Relaxed structures from a DFT study of anatase TiO2 with 1 Zr for Ti in 8 formula units; (001) film at 0% biaxial strain

They can include metastable forms, forms that only their symmetry keeps from distorting, and reference structures, such as a clean host or a free molecule. Many lattices were held, and may come from another functional. Learned potentials proposed many of the starting structures, and made any amorphous part.

A crystal, started in the anatase structure (Ti7ZrO16), relaxed in PBEsol while clamped as a (001) film:
{"group": "P-42m", "cell": {"a": 5.368, "c": 9.721}, "sites": [["O", "2g", 0, 0, 0.2178], ["O", "2h", 0.5, 0.5, 0.2135], ["O", "4m", 0, 0.5, 0.297], ["O", "4n", 0.251, 0.251, 0.46], ["O", "4n", 0.2593, 0.2593, 0.0526], ["Ti", "1d", 0.5, 0.5, 0], ["Ti", "2f", 0, 0.5, 0.5], ["Ti", "4n", 0.2527, 0.2527, 0.2575], ["Zr", "1a", 0, 0, 0]]}

A crystal, started in the anatase structure (Ti7ZrO16), relaxed in r2SCAN+rVV10 while clamped as a (001) film:
{"group": "P-42m", "cell": {"a": 5.376, "c": 9.701}, "sites": [["O", "2g", 0, 0, 0.2186], ["O", "2h", 0.5, 0.5, 0.2142], ["O", "4m", 0, 0.5, 0.2966], ["O", "4n", 0.2511, 0.2511, 0.4604], ["O", "4n", 0.2594, 0.2594, 0.0522], ["Ti", "1d", 0.5, 0.5, 0], ["Ti", "2f", 0, 0.5, 0.5], ["Ti", "4n", 0.2528, 0.2528, 0.2576], ["Zr", "1a", 0, 0, 0]]}

A crystal, started in the anatase structure (Ti7ZrO16), relaxed in LDA while clamped as a (001) film:
{"group": "P-42m", "cell": {"a": 5.329, "c": 9.634}, "sites": [["O", "2g", 0, 0, 0.2185], ["O", "2h", 0.5, 0.5, 0.2138], ["O", "4m", 0, 0.5, 0.2967], ["O", "4n", 0.251, 0.251, 0.4605], ["O", "4n", 0.2594, 0.2594, 0.0526], ["Ti", "1d", 0.5, 0.5, 0], ["Ti", "2f", 0, 0.5, 0.5], ["Ti", "4n", 0.2527, 0.2527, 0.2577], ["Zr", "1a", 0, 0, 0]]}
